Relaxed surfaces of Y3Ge4 (Cmcm)

Miller indices refer to the conventional cell with roughly a = 4.1 Å, b = 10.7 Å, c = 14.3 Å. A slab's termination, or an adsorbate's site, needn't be the most stable one. Unless it was free, the lattice is the bulk crystal's, which may come from another functional.

A (010) slab with C added as an adsorbate (CGe32Y24), relaxed in RPBE with the first 40 atoms held:
57
Lattice="8.2291 0 0 0 14.4651 0 0 0 26.0981" pbc="T T F"
Ge 0 7.693 6.846
Ge 0 14.005 6.846
Y 0 10.849 6.917
Y 4.115 10.849 7.009
Ge 2.14 8.829 7.623
Ge 6.089 8.829 7.623
Ge 2.14 12.869 7.623
Ge 6.089 12.869 7.623
Y 1.947 1.366 8.375
Y 6.282 1.366 8.375
Y 1.947 5.866 8.375
Y 6.282 5.866 8.375
Ge 4.115 3.616 8.589
Ge 0 3.616 8.732
Ge 2.048 10.849 9.381
Ge 6.181 10.849 9.381
Y 4.115 8.641 10.001
Y 0 8.672 9.963
Y 0 13.026 9.963
Y 4.115 13.057 10.001
Ge 4.115 1.598 10.4
Ge 4.115 5.634 10.4
Ge 0 1.578 10.567
Ge 0 5.654 10.567
Y 2.076 3.616 11.245
Y 6.153 3.616 11.245
Ge 2.041 0 11.799
Ge 6.188 0 11.799
Ge 2.041 7.233 11.799
Ge 6.188 7.233 11.799
Y 2.076 10.849 12.353
Y 6.153 10.849 12.353
Ge 0 8.811 13.031
Ge 0 12.887 13.031
Ge 4.115 8.831 13.198
Ge 4.115 12.867 13.198
Y 0 1.439 13.636
Y 4.115 1.408 13.597
Y 0 5.794 13.636
Y 4.115 5.824 13.597
Ge 2.056 3.617 14.216
Ge 6.188 3.617 14.22
Y 6.28 8.493 15.205
Y 1.935 8.558 15.221
Ge 8.151 10.85 15.176
Ge 4.202 10.851 15.165
Y 1.936 13.14 15.221
Y 6.281 13.207 15.205
C 6.186 10.85 15.418
Ge 2.159 1.602 15.944
Ge 2.161 5.636 15.947
Ge 6.117 1.651 15.993
Ge 6.115 5.586 15.994
Y 4.122 3.617 16.597
Y 0.026 3.617 16.707
Ge 0.035 0.513 16.792
Ge 0.034 6.718 16.797

A (001) slab with C added as an adsorbate (CGe16Y12), relaxed in RPBE with the first 23 atoms held:
29
Lattice="5.7777 0 0 2.8476 7.6897 0 0 0 29.7651" pbc="T T F"
Ge 0.353 0.14 6.936
Y 3.399 1.161 7.827
Ge 6.372 2.533 7.797
Ge 4.883 6.164 7.844
Y 7.697 5.252 7.974
Ge 2.091 2.946 9.94
Y 4.84 4.035 9.976
Ge 6.323 6.86 10.033
Y 0.499 0.225 10.07
Ge 6.213 2.486 12.068
Ge 4.835 6.146 12.074
Y 3.324 1.265 12.244
Y 1.911 5.126 12.207
Ge 0.238 0.107 13.342
Ge 4.075 3.738 13.923
Y 0.989 2.58 15.021
Y 5.249 6.409 15.058
Ge 3.878 1.359 15.197
Ge 2.326 5.388 15.191
Y 3.813 3.62 17.195
Ge 6.615 4.674 17.232
Ge 2.221 0.899 17.325
Y 8.098 7.499 17.29
Y 5.07 6.09 19.266
Ge 3.755 0.934 19.479
Ge 2.118 5.675 19.485
Y 1.445 2.774 19.556
C 3.404 4.278 19.671
Ge 4.47 3.07 20.679

A (010) slab with OH added as an adsorbate (Ge32HOY24), relaxed in RPBE with the first 40 atoms held:
58
Lattice="8.2291 0 0 0 14.4651 0 0 0 26.0981" pbc="T T F"
Ge 0 7.693 6.846
Ge 0 14.005 6.846
Y 0 10.849 6.917
Y 4.115 10.849 7.009
Ge 2.14 8.829 7.623
Ge 6.089 8.829 7.623
Ge 2.14 12.869 7.623
Ge 6.089 12.869 7.623
Y 1.947 1.366 8.375
Y 6.282 1.366 8.375
Y 1.947 5.866 8.375
Y 6.282 5.866 8.375
Ge 4.115 3.616 8.589
Ge 0 3.616 8.732
Ge 2.048 10.849 9.381
Ge 6.181 10.849 9.381
Y 4.115 8.641 10.001
Y 0 8.672 9.963
Y 0 13.026 9.963
Y 4.115 13.057 10.001
Ge 4.115 1.598 10.4
Ge 4.115 5.634 10.4
Ge 0 1.578 10.567
Ge 0 5.654 10.567
Y 2.076 3.616 11.245
Y 6.153 3.616 11.245
Ge 2.041 0 11.799
Ge 6.188 0 11.799
Ge 2.041 7.233 11.799
Ge 6.188 7.233 11.799
Y 2.076 10.849 12.353
Y 6.153 10.849 12.353
Ge 0 8.811 13.031
Ge 0 12.887 13.031
Ge 4.115 8.831 13.198
Ge 4.115 12.867 13.198
Y 0 1.439 13.636
Y 4.115 1.408 13.597
Y 0 5.794 13.636
Y 4.115 5.824 13.597
Ge 2.029 3.617 14.228
Ge 6.2 3.617 14.228
Ge 0 10.849 14.859
Ge 4.115 10.849 15.017
Y 1.947 8.592 15.228
Y 6.282 8.592 15.228
Y 1.947 13.105 15.228
Y 6.282 13.105 15.228
Ge 2.162 1.616 15.941
Ge 6.067 1.616 15.941
Ge 2.163 5.618 15.941
Ge 6.066 5.618 15.941
Ge 0 0.508 16.729
Y 0 3.616 16.71
Ge 0 6.722 16.732
Y 4.115 3.618 17.035
O 4.115 3.612 19.057
H 4.115 3.595 20.019

A (010) slab with OH added as an adsorbate (Ge32HOY24), relaxed in RPBE with the first 40 atoms held:
58
Lattice="8.2291 0 0 0 14.4651 0 0 0 26.0981" pbc="T T F"
Ge 0 7.693 6.846
Ge 0 14.005 6.846
Y 0 10.849 6.917
Y 4.115 10.849 7.009
Ge 2.14 8.829 7.623
Ge 6.089 8.829 7.623
Ge 2.14 12.869 7.623
Ge 6.089 12.869 7.623
Y 1.947 1.366 8.375
Y 6.282 1.366 8.375
Y 1.947 5.866 8.375
Y 6.282 5.866 8.375
Ge 4.115 3.616 8.589
Ge 0 3.616 8.732
Ge 2.048 10.849 9.381
Ge 6.181 10.849 9.381
Y 4.115 8.641 10.001
Y 0 8.672 9.963
Y 0 13.026 9.963
Y 4.115 13.057 10.001
Ge 4.115 1.598 10.4
Ge 4.115 5.634 10.4
Ge 0 1.578 10.567
Ge 0 5.654 10.567
Y 2.076 3.616 11.245
Y 6.153 3.616 11.245
Ge 2.041 0 11.799
Ge 6.188 0 11.799
Ge 2.041 7.233 11.799
Ge 6.188 7.233 11.799
Y 2.076 10.849 12.353
Y 6.153 10.849 12.353
Ge 0 8.811 13.031
Ge 0 12.887 13.031
Ge 4.115 8.831 13.198
Ge 4.115 12.867 13.198
Y 0 1.439 13.636
Y 4.115 1.408 13.597
Y 0 5.794 13.636
Y 4.115 5.824 13.597
Ge 2.045 3.628 14.218
Ge 6.184 3.628 14.218
Ge 4.115 10.709 14.908
Ge 0 10.9 14.856
Y 1.927 8.604 15.231
Y 6.302 8.604 15.231
Y 2.177 13.081 15.432
Y 6.052 13.081 15.432
Ge 2.129 1.648 15.961
Ge 6.098 1.648 15.961
Ge 2.132 5.654 15.972
Ge 6.098 5.654 15.971
Y 4.114 3.651 16.586
Y 0 3.638 16.684
O 4.115 13.252 16.709
Ge 0 0.484 16.755
Ge 0 6.786 16.765
H 4.115 14.122 17.15

A (001) slab with OH added as an adsorbate (Ge16HOY12), relaxed in RPBE with the first 23 atoms held:
30
Lattice="5.7777 0 0 2.8476 7.6897 0 0 0 29.7651" pbc="T T F"
Ge 0.353 0.14 6.936
Y 3.399 1.161 7.827
Ge 6.372 2.533 7.797
Ge 4.883 6.164 7.844
Y 7.697 5.252 7.974
Ge 2.091 2.946 9.94
Y 4.84 4.035 9.976
Ge 6.323 6.86 10.033
Y 0.499 0.225 10.07
Ge 6.213 2.486 12.068
Ge 4.835 6.146 12.074
Y 3.324 1.265 12.244
Y 1.911 5.126 12.207
Ge 0.238 0.107 13.342
Ge 4.075 3.738 13.923
Y 0.989 2.58 15.021
Y 5.249 6.409 15.058
Ge 3.878 1.359 15.197
Ge 2.326 5.388 15.191
Y 3.813 3.62 17.195
Ge 6.615 4.674 17.232
Ge 2.221 0.899 17.325
Y 8.098 7.499 17.29
Ge 3.886 1.409 19.264
Ge 2.176 5.301 19.372
Y 5.131 6.494 19.564
Y 0.995 2.409 19.681
Ge 3.89 3.688 20.402
O 1.141 0.387 20.784
H 0.265 0.049 21.046
